Relaxed structures from a DFT study of H2 adsorbed on Ru(10-11)

They can include metastable forms and reference structures, such as a clean host or a free molecule. Learned potentials proposed many of the starting structures, and made any amorphous part.

A slab (H2Ru56), relaxed in rev-vdW-DF2 with the first 28 atoms held:
58
Lattice="9.7555 0 0 -4.8777 9.4871 0 0 0 22.5" pbc="T T F"
Ru 3.493 0 6
Ru 8.371 1.355 6
Ru 3.493 2.711 6
Ru -1.385 4.066 6
Ru 3.493 5.421 6
Ru -1.385 6.777 6
Ru 3.493 8.132 6
Ru 0.866 0 6.343
Ru 5.743 1.355 6.343
Ru 0.866 2.711 6.343
Ru 5.744 4.066 6.343
Ru 0.866 5.421 6.343
Ru 5.744 6.777 6.343
Ru 0.866 8.132 6.343
Ru 7.241 0 8.058
Ru 2.363 1.355 8.058
Ru 7.241 2.711 8.058
Ru 2.363 4.066 8.058
Ru -2.515 5.421 8.058
Ru 2.363 6.777 8.058
Ru -2.515 8.132 8.058
Ru 4.614 0 8.401
Ru -0.264 1.355 8.401
Ru 4.614 2.711 8.401
Ru -0.264 4.066 8.401
Ru 4.614 5.421 8.401
Ru -0.264 6.777 8.401
Ru 4.614 8.132 8.401
Ru 6.101 1.364 10.145
Ru 1.227 0.012 10.157
Ru 1.231 2.716 10.154
Ru 6.103 4.068 10.154
Ru 1.223 5.428 10.155
Ru 6.1 6.786 10.154
Ru 1.223 8.145 10.154
Ru 8.348 0.005 10.491
Ru 3.495 1.36 10.492
Ru -1.401 2.725 10.48
Ru 3.48 4.075 10.485
Ru -1.406 5.423 10.491
Ru 3.472 6.788 10.49
Ru -1.399 8.134 10.487
Ru 5.001 0 12.149
Ru 0.147 1.363 12.14
Ru 5.009 2.721 12.147
Ru 0.145 4.07 12.145
Ru 5.015 5.428 12.146
Ru 0.134 6.779 12.146
Ru 5.018 8.139 12.146
Ru 2.349 0.005 12.432
Ru 2.352 2.719 12.43
Ru 7.225 4.088 12.431
Ru 2.35 5.426 12.43
Ru -2.531 6.785 12.429
Ru 2.346 8.118 12.428
Ru 7.251 1.35 12.513
H 7.167 0.981 14.23
H 7.442 1.834 14.194

A slab (H2Ru56), relaxed in rev-vdW-DF2 with the first 28 atoms held:
58
Lattice="9.7555 0 0 -4.8777 9.4871 0 0 0 22.5" pbc="T T F"
Ru 3.493 0 6
Ru 8.371 1.355 6
Ru 3.493 2.711 6
Ru -1.385 4.066 6
Ru 3.493 5.421 6
Ru -1.385 6.777 6
Ru 3.493 8.132 6
Ru 0.866 0 6.343
Ru 5.743 1.355 6.343
Ru 0.866 2.711 6.343
Ru 5.744 4.066 6.343
Ru 0.866 5.421 6.343
Ru 5.744 6.777 6.343
Ru 0.866 8.132 6.343
Ru 7.241 0 8.058
Ru 2.363 1.355 8.058
Ru 7.241 2.711 8.058
Ru 2.363 4.066 8.058
Ru -2.515 5.421 8.058
Ru 2.363 6.777 8.058
Ru -2.515 8.132 8.058
Ru 4.614 0 8.401
Ru -0.264 1.355 8.401
Ru 4.614 2.711 8.401
Ru -0.264 4.066 8.401
Ru 4.614 5.421 8.401
Ru -0.264 6.777 8.401
Ru 4.614 8.132 8.401
Ru 6.094 1.364 10.123
Ru 1.225 0.003 10.161
Ru 1.226 2.723 10.16
Ru 6.107 4.066 10.153
Ru 1.218 5.427 10.155
Ru 6.096 6.787 10.156
Ru 1.229 8.147 10.152
Ru 8.356 0.013 10.493
Ru 3.471 1.36 10.492
Ru 8.358 2.707 10.492
Ru 3.475 4.072 10.484
Ru -1.407 5.429 10.487
Ru 3.471 6.78 10.483
Ru -1.4 8.138 10.483
Ru 5.015 0.001 12.144
Ru 5.015 2.723 12.142
Ru 0.13 4.096 12.143
Ru 5.018 5.42 12.142
Ru 0.138 6.793 12.143
Ru 5.009 8.114 12.143
Ru 0.118 1.362 12.198
Ru 2.364 2.757 12.44
Ru 7.218 4.08 12.436
Ru 2.346 5.432 12.423
Ru -2.533 6.782 12.425
Ru 2.342 8.131 12.435
Ru -2.511 9.453 12.441
Ru 7.176 1.365 12.464
H 1.491 1.358 13.433
H 8.65 1.348 13.494

A slab (H2Ru56), relaxed in rev-vdW-DF2 with the first 28 atoms held:
58
Lattice="9.7555 0 0 -4.8777 9.4871 0 0 0 22.5" pbc="T T F"
Ru 3.493 0 6
Ru 8.371 1.355 6
Ru 3.493 2.711 6
Ru -1.385 4.066 6
Ru 3.493 5.421 6
Ru -1.385 6.777 6
Ru 3.493 8.132 6
Ru 0.866 0 6.343
Ru 5.743 1.355 6.343
Ru 0.866 2.711 6.343
Ru 5.744 4.066 6.343
Ru 0.866 5.421 6.343
Ru 5.744 6.777 6.343
Ru 0.866 8.132 6.343
Ru 7.241 0 8.058
Ru 2.363 1.355 8.058
Ru 7.241 2.711 8.058
Ru 2.363 4.066 8.058
Ru -2.515 5.421 8.058
Ru 2.363 6.777 8.058
Ru -2.515 8.132 8.058
Ru 4.614 0 8.401
Ru -0.264 1.355 8.401
Ru 4.614 2.711 8.401
Ru -0.264 4.066 8.401
Ru 4.614 5.421 8.401
Ru -0.264 6.777 8.401
Ru 4.614 8.132 8.401
Ru 6.097 1.364 10.137
Ru 1.231 0.011 10.159
Ru 1.23 2.716 10.157
Ru 6.103 4.067 10.154
Ru 1.223 5.427 10.153
Ru 6.1 6.788 10.153
Ru 1.225 8.148 10.153
Ru 8.354 0.005 10.486
Ru 3.495 1.362 10.493
Ru 8.354 2.717 10.488
Ru 3.481 4.073 10.487
Ru -1.405 5.424 10.488
Ru 3.473 6.785 10.488
Ru -1.397 8.136 10.488
Ru 0.145 1.36 12.146
Ru 0.14 4.074 12.145
Ru 5.011 5.43 12.146
Ru 0.134 6.783 12.145
Ru 5.015 8.137 12.145
Ru 5.008 0.005 12.151
Ru 5.011 2.723 12.151
Ru 2.353 0.003 12.434
Ru 2.352 2.72 12.431
Ru 7.221 4.096 12.427
Ru 2.345 5.428 12.428
Ru -2.532 6.785 12.427
Ru 2.344 8.119 12.425
Ru 7.258 1.362 12.519
H 7.893 1.361 14.156
H 6.996 1.377 14.25

A slab (H2Ru56), relaxed in rev-vdW-DF2 with the first 28 atoms held:
58
Lattice="9.7555 0 0 -4.8777 9.4871 0 0 0 22.5" pbc="T T F"
Ru 3.493 0 6
Ru 8.371 1.355 6
Ru 3.493 2.711 6
Ru -1.385 4.066 6
Ru 3.493 5.421 6
Ru -1.385 6.777 6
Ru 3.493 8.132 6
Ru 0.866 0 6.343
Ru 5.743 1.355 6.343
Ru 0.866 2.711 6.343
Ru 5.744 4.066 6.343
Ru 0.866 5.421 6.343
Ru 5.744 6.777 6.343
Ru 0.866 8.132 6.343
Ru 7.241 0 8.058
Ru 2.363 1.355 8.058
Ru 7.241 2.711 8.058
Ru 2.363 4.066 8.058
Ru -2.515 5.421 8.058
Ru 2.363 6.777 8.058
Ru -2.515 8.132 8.058
Ru 4.614 0 8.401
Ru -0.264 1.355 8.401
Ru 4.614 2.711 8.401
Ru -0.264 4.066 8.401
Ru 4.614 5.421 8.401
Ru -0.264 6.777 8.401
Ru 4.614 8.132 8.401
Ru 6.102 6.785 10.145
Ru 1.224 0.003 10.154
Ru 6.1 1.362 10.155
Ru 1.223 2.721 10.154
Ru 6.102 4.08 10.155
Ru 1.229 5.432 10.156
Ru 1.228 8.136 10.155
Ru 8.357 0.009 10.485
Ru 3.472 1.355 10.491
Ru 8.35 2.721 10.491
Ru 3.48 4.069 10.486
Ru -1.405 5.422 10.486
Ru 3.495 6.782 10.492
Ru -1.404 8.143 10.485
Ru 5.021 0.003 12.146
Ru 0.135 1.364 12.146
Ru 5.013 2.715 12.146
Ru 0.142 4.073 12.145
Ru 5.003 5.423 12.148
Ru 0.147 6.781 12.14
Ru 5.004 8.145 12.148
Ru 2.346 0.025 12.431
Ru 7.226 1.36 12.43
Ru 2.348 2.72 12.429
Ru 7.225 4.056 12.43
Ru 2.35 5.426 12.432
Ru 2.349 8.139 12.43
Ru -2.506 6.782 12.512
H -2.461 6.349 14.216
H -2.45 7.245 14.208
